Relaxed crystal structures

Re12B18H (P31m), no spin, relaxed in r2SCAN:
{"group": "P31m", "cell": {"a": 5.041, "c": 13.289}, "sites": [["Re", "3c", 0.3388, 0, 0.141], ["Re", "3c", 0.3333, 0, 0.3615], ["Re", "3c", 0.6667, 0, 0.6414], ["Re", "3c", 0.6667, 0, 0.8605], ["B", "3c", 0.3333, 0, 0.5282], ["B", "3c", 0.3336, 0, 0.9731], ["B", "3c", 0.6659, 0, 0.0268], ["B", "3c", 0.6668, 0, 0.4746], ["B", "3c", 0.3333, 0, 0.7509], ["B", "3c", 0.662, 0, 0.2524], ["H", "1a", 0, 0, 0.1815]]}

Os2B3 (P63/mmc), relaxed in r2SCAN:
{"group": "P6_3/mmc", "cell": {"a": 2.92, "c": 13.017}, "sites": [["Os", "4f", "1/3", "2/3", 0.1396], ["B", "4f", "1/3", "2/3", 0.5282], ["B", "2b", 0, 0, 0.25]]}

Os2B3 (P-6m2), relaxed in r2SCAN:
{"group": "P-6m2", "cell": {"a": 2.923, "c": 12.912}, "sites": [["Os", "1c", "1/3", "2/3", 0], ["Os", "2h", "1/3", "2/3", 0.2197], ["Os", "1f", "2/3", "1/3", 0.5], ["B", "2i", "2/3", "1/3", 0.1079], ["B", "2i", "2/3", "1/3", 0.3283], ["B", "2h", "1/3", "2/3", 0.3894]]}

Os2B3 (Imm2), relaxed in r2SCAN:
{"group": "Imm2", "cell": {"a": 2.892, "b": 2.918, "c": 11.148}, "sites": [["Os", "2a", 0, 0, 0], ["Os", "2b", 0, 0.5, 0.2271], ["B", "2a", 0, 0, 0.3956], ["B", "2a", 0, 0, 0.5813], ["B", "2b", 0, 0.5, 0.8125]]}
